Relaxed structures: Ti3TaMo8

In Ti3TaMo8, one Mo atom in 24 (next to 9 Mo, 2 Ta and 3 Ti) was replaced by Cr or Pb. All runs used one cell of 36 atoms, in which the atoms and the lattice relaxed.

Ti3TaMo8 (Immm), relaxed in r2SCAN+rVV10:
{"group": "Immm", "cell": {"a": 4.441, "b": 8.874, "c": 9.581}, "sites": [["Mo", "4i", 0, 0, 0.3271], ["Mo", "4j", 0, 0.5, 0.3282], ["Mo", "8l", 0, 0.25, 0.1734], ["Ta", "2d", 0, 0.5, 0], ["Ti", "2a", 0, 0, 0], ["Ti", "4h", 0, 0.2516, 0.5]]}

Ti3TaMo8 (Immm), relaxed in HSE06:
{"group": "Immm", "cell": {"a": 4.427, "b": 8.854, "c": 9.608}, "sites": [["Mo", "4i", 0, 0, 0.3258], ["Mo", "4j", 0, 0.5, 0.3269], ["Mo", "8l", 0, 0.25, 0.1747], ["Ta", "2d", 0, 0.5, 0], ["Ti", "2a", 0, 0, 0], ["Ti", "4h", 0, 0.252, 0.5]]}

Ti3TaMo8 (Immm), relaxed in HISS:
{"group": "Immm", "cell": {"a": 4.417, "b": 8.839, "c": 9.607}, "sites": [["Mo", "4i", 0, 0, 0.3252], ["Mo", "4j", 0, 0.5, 0.3261], ["Mo", "8l", 0, 0.2501, 0.1753], ["Ta", "2d", 0, 0.5, 0], ["Ti", "2a", 0, 0, 0], ["Ti", "4h", 0, 0.2519, 0.5]]}

Cr substituting for Mo (next to 9 Mo, 2 Ta and 3 Ti) in Ti3TaMo8 (Immm), 1 in 24, relaxed in r2SCAN:
{"group": "Imm2", "cell": {"a": 8.875, "b": 13.318, "c": 9.594}, "sites": [["Cr", "2a", 0, 0, 0.6762], ["Mo", "2a", 0, 0, 0.3276], ["Mo", "2b", 0, 0.5, 0.1718], ["Mo", "2b", 0, 0.5, 0.828], ["Mo", "4c", 0.2472, 0, 0.8247], ["Mo", "4c", 0.2499, 0, 0.1736], ["Mo", "4d", 0, 0.1648, 0.8262], ["Mo", "4d", 0, 0.1669, 0.1721], ["Mo", "4d", 0, 0.3331, 0.6729], ["Mo", "4d", 0, 0.3336, 0.3268], ["Mo", "8e", 0.2488, 0.1656, 0.6733], ["Mo", "8e", 0.2499, 0.1668, 0.3266], ["Ta", "2b", 0, 0.5, 0.4992], ["Ta", "4d", 0, 0.1647, 0.5018], ["Ti", "2a", 0, 0, 0.9983], ["Ti", "4c", 0.249, 0, 0.5015], ["Ti", "4d", 0, 0.3337, 0.9999], ["Ti", "8e", 0.2484, 0.1668, 0]]}

Cr substituting for Mo (next to 9 Mo, 2 Ta and 3 Ti) in Ti3TaMo8 (Immm), 1 in 24, relaxed in PBEsol:
{"group": "Imm2", "cell": {"a": 8.813, "b": 13.23, "c": 9.501}, "sites": [["Cr", "2a", 0, 0, 0.6756], ["Mo", "2a", 0, 0, 0.3283], ["Mo", "2b", 0, 0.5, 0.1707], ["Mo", "2b", 0, 0.5, 0.8291], ["Mo", "4c", 0.2472, 0, 0.8256], ["Mo", "4c", 0.2497, 0, 0.1727], ["Mo", "4d", 0, 0.1649, 0.8275], ["Mo", "4d", 0, 0.1668, 0.171], ["Mo", "4d", 0, 0.3331, 0.6723], ["Mo", "4d", 0, 0.3335, 0.3274], ["Mo", "8e", 0.249, 0.1656, 0.6725], ["Mo", "8e", 0.2499, 0.3332, 0.8275], ["Ta", "2b", 0, 0.5, 0.4991], ["Ta", "4d", 0, 0.1648, 0.5018], ["Ti", "2a", 0, 0, 0.9982], ["Ti", "4c", 0.2493, 0, 0.5015], ["Ti", "4d", 0, 0.3336, 0.9998], ["Ti", "8e", 0.2483, 0.1668, 0]]}

Cr substituting for Mo (next to 9 Mo, 2 Ta and 3 Ti) in Ti3TaMo8 (Immm), 1 in 24, relaxed in r2SCAN+rVV10:
{"group": "Imm2", "cell": {"a": 8.854, "b": 13.285, "c": 9.565}, "sites": [["Cr", "2a", 0, 0, 0.676], ["Mo", "2a", 0, 0, 0.3278], ["Mo", "2b", 0, 0.5, 0.1715], ["Mo", "2b", 0, 0.5, 0.8283], ["Mo", "4c", 0.2472, 0, 0.8249], ["Mo", "4c", 0.2499, 0, 0.1734], ["Mo", "4d", 0, 0.1648, 0.8265], ["Mo", "4d", 0, 0.1669, 0.1718], ["Mo", "4d", 0, 0.3331, 0.6727], ["Mo", "4d", 0, 0.3336, 0.327], ["Mo", "8e", 0.2489, 0.1656, 0.6731], ["Mo", "8e", 0.25, 0.1668, 0.3268], ["Ta", "2b", 0, 0.5, 0.4992], ["Ta", "4d", 0, 0.1647, 0.5018], ["Ti", "2a", 0, 0, 0.9983], ["Ti", "4c", 0.249, 0, 0.5016], ["Ti", "4d", 0, 0.3337, 0.9999], ["Ti", "8e", 0.2484, 0.1668, 0.0001]]}

Cr substituting for Mo (next to 9 Mo, 2 Ta and 3 Ti) in Ti3TaMo8 (Immm), 1 in 24, relaxed in HSE06:
{"group": "Imm2", "cell": {"a": 8.831, "b": 13.244, "c": 9.598}, "sites": [["Cr", "2a", 0, 0, 0.6765], ["Mo", "2a", 0, 0, 0.3261], ["Mo", "2b", 0, 0.5, 0.1731], ["Mo", "2b", 0, 0.5, 0.8271], ["Mo", "4c", 0.2467, 0, 0.8232], ["Mo", "4c", 0.2499, 0.5, 0.6747], ["Mo", "4d", 0, 0.1645, 0.8246], ["Mo", "4d", 0, 0.1669, 0.1731], ["Mo", "4d", 0, 0.3331, 0.6741], ["Mo", "4d", 0, 0.3337, 0.3259], ["Mo", "8e", 0.2492, 0.1658, 0.6742], ["Mo", "8e", 0.2499, 0.3332, 0.8257], ["Ta", "2b", 0, 0.5, 0.4996], ["Ta", "4d", 0, 0.1643, 0.502], ["Ti", "2a", 0, 0, 0.9989], ["Ti", "4c", 0.2489, 0, 0.5019], ["Ti", "4d", 0, 0.334, 0], ["Ti", "8e", 0.2481, 0.167, 0]]}

Cr substituting for Mo (next to 9 Mo, 2 Ta and 3 Ti) in Ti3TaMo8 (Immm), 1 in 24, relaxed in HISS:
{"group": "Imm2", "cell": {"a": 8.818, "b": 13.214, "c": 9.596}, "sites": [["Cr", "2a", 0, 0, 0.676], ["Mo", "2a", 0, 0, 0.3251], ["Mo", "2b", 0, 0.5, 0.1742], ["Mo", "2b", 0, 0.5, 0.8267], ["Mo", "4c", 0.2465, 0, 0.8224], ["Mo", "4c", 0.2497, 0.5, 0.6752], ["Mo", "4d", 0, 0.1645, 0.8235], ["Mo", "4d", 0, 0.1669, 0.1738], ["Mo", "4d", 0, 0.333, 0.6749], ["Mo", "4d", 0, 0.3337, 0.3255], ["Mo", "8e", 0.2494, 0.1659, 0.6747], ["Mo", "8e", 0.2499, 0.3332, 0.8252], ["Ta", "2b", 0, 0.5, 0.5], ["Ta", "4d", 0, 0.1641, 0.502], ["Ti", "2a", 0, 0, 0.9992], ["Ti", "4c", 0.2485, 0, 0.502], ["Ti", "4d", 0, 0.3342, 0.0003], ["Ti", "8e", 0.2483, 0.167, 0]]}

Pb substituting for Mo (next to 9 Mo, 2 Ta and 3 Ti) in Ti3TaMo8 (Immm), 1 in 24, relaxed in r2SCAN:
{"group": "Imm2", "cell": {"a": 8.93, "b": 13.43, "c": 9.655}, "sites": [["Mo", "2a", 0, 0, 0.3262], ["Mo", "2b", 0, 0.5, 0.1722], ["Mo", "2b", 0, 0.5, 0.8269], ["Mo", "4c", 0.2421, 0.5, 0.3324], ["Mo", "4c", 0.2489, 0, 0.1726], ["Mo", "4d", 0, 0.167, 0.171], ["Mo", "4d", 0, 0.1721, 0.8321], ["Mo", "4d", 0, 0.3333, 0.6729], ["Mo", "4d", 0, 0.3345, 0.3262], ["Mo", "8e", 0.249, 0.1664, 0.6741], ["Mo", "8e", 0.2496, 0.1669, 0.3269], ["Pb", "2a", 0, 0, 0.666], ["Ta", "2b", 0, 0.5, 0.5043], ["Ta", "4d", 0, 0.174, 0.4933], ["Ti", "2a", 0, 0, 0.998], ["Ti", "4c", 0.239, 0.5, 0.9936], ["Ti", "4d", 0, 0.335, 0.0033], ["Ti", "8e", 0.247, 0.1668, 0.0019]]}

Pb substituting for Mo (next to 9 Mo, 2 Ta and 3 Ti) in Ti3TaMo8 (Immm), 1 in 24, relaxed in PBEsol:
{"group": "Imm2", "cell": {"a": 8.87, "b": 13.342, "c": 9.557}, "sites": [["Mo", "2a", 0, 0, 0.326], ["Mo", "2b", 0, 0.5, 0.1708], ["Mo", "2b", 0, 0.5, 0.8278], ["Mo", "4c", 0.2418, 0.5, 0.3332], ["Mo", "4c", 0.2486, 0, 0.1716], ["Mo", "4d", 0, 0.1669, 0.1699], ["Mo", "4d", 0, 0.1724, 0.8336], ["Mo", "4d", 0, 0.3334, 0.6722], ["Mo", "4d", 0, 0.3345, 0.3267], ["Mo", "8e", 0.2494, 0.1667, 0.6733], ["Mo", "8e", 0.2498, 0.1667, 0.3277], ["Pb", "2a", 0, 0, 0.6676], ["Ta", "2b", 0, 0.5, 0.5041], ["Ta", "4d", 0, 0.1735, 0.4939], ["Ti", "2a", 0, 0, 0.9975], ["Ti", "4c", 0.2396, 0.5, 0.9942], ["Ti", "4d", 0, 0.3351, 0.0029], ["Ti", "8e", 0.2472, 0.1668, 0.0015]]}

Pb substituting for Mo (next to 9 Mo, 2 Ta and 3 Ti) in Ti3TaMo8 (Immm), 1 in 24, relaxed in r2SCAN+rVV10:
{"group": "Imm2", "cell": {"a": 8.907, "b": 13.396, "c": 9.627}, "sites": [["Mo", "2a", 0, 0, 0.3265], ["Mo", "2b", 0, 0.5, 0.172], ["Mo", "2b", 0, 0.5, 0.8271], ["Mo", "4c", 0.2423, 0.5, 0.3325], ["Mo", "4c", 0.2488, 0, 0.1724], ["Mo", "4d", 0, 0.167, 0.1708], ["Mo", "4d", 0, 0.1719, 0.8323], ["Mo", "4d", 0, 0.3334, 0.6727], ["Mo", "4d", 0, 0.3346, 0.3263], ["Mo", "8e", 0.249, 0.1663, 0.6738], ["Mo", "8e", 0.2497, 0.1669, 0.3271], ["Pb", "2a", 0, 0, 0.6659], ["Ta", "2b", 0, 0.5, 0.5043], ["Ta", "4d", 0, 0.1738, 0.4935], ["Ti", "2a", 0, 0, 0.9979], ["Ti", "4c", 0.2392, 0.5, 0.9938], ["Ti", "4d", 0, 0.3351, 0.0032], ["Ti", "8e", 0.2471, 0.1668, 0.0018]]}

Pb substituting for Mo (next to 9 Mo, 2 Ta and 3 Ti) in Ti3TaMo8 (Immm), 1 in 24, relaxed in HSE06:
{"group": "Imm2", "cell": {"a": 8.883, "b": 13.352, "c": 9.662}, "sites": [["Mo", "2a", 0, 0, 0.3263], ["Mo", "2b", 0, 0.5, 0.1736], ["Mo", "2b", 0, 0.5, 0.8262], ["Mo", "4c", 0.2428, 0.5, 0.3314], ["Mo", "4c", 0.2488, 0, 0.1741], ["Mo", "4d", 0, 0.167, 0.172], ["Mo", "4d", 0, 0.1715, 0.8309], ["Mo", "4d", 0, 0.333, 0.6739], ["Mo", "4d", 0, 0.3346, 0.3252], ["Mo", "8e", 0.2491, 0.1659, 0.6748], ["Mo", "8e", 0.2499, 0.1672, 0.3259], ["Pb", "2a", 0, 0, 0.6646], ["Ta", "2b", 0, 0.5, 0.505], ["Ta", "4d", 0, 0.1745, 0.4924], ["Ti", "2a", 0, 0, 0.9988], ["Ti", "4c", 0.2376, 0.5, 0.9927], ["Ti", "4d", 0, 0.3352, 0.0039], ["Ti", "8e", 0.2463, 0.1667, 0.0024]]}

Pb substituting for Mo (next to 9 Mo, 2 Ta and 3 Ti) in Ti3TaMo8 (Immm), 1 in 24, relaxed in HISS:
{"group": "Imm2", "cell": {"a": 8.857, "b": 13.325, "c": 9.672}, "sites": [["Mo", "2a", 0, 0, 0.3264], ["Mo", "2b", 0, 0.5, 0.1749], ["Mo", "2b", 0, 0.5, 0.8261], ["Mo", "4c", 0.2433, 0.5, 0.3306], ["Mo", "4c", 0.249, 0, 0.1751], ["Mo", "4d", 0, 0.1673, 0.1729], ["Mo", "4d", 0, 0.1709, 0.8297], ["Mo", "4d", 0, 0.3327, 0.6747], ["Mo", "4d", 0, 0.3347, 0.3248], ["Mo", "8e", 0.2489, 0.1655, 0.6751], ["Mo", "8e", 0.25, 0.3324, 0.8254], ["Pb", "2a", 0, 0, 0.6624], ["Ta", "2b", 0, 0.5, 0.5054], ["Ta", "4d", 0, 0.1749, 0.492], ["Ti", "2a", 0, 0, 0.9992], ["Ti", "4c", 0.2368, 0.5, 0.9923], ["Ti", "4d", 0, 0.3352, 0.0042], ["Ti", "8e", 0.2463, 0.1668, 0.0027]]}
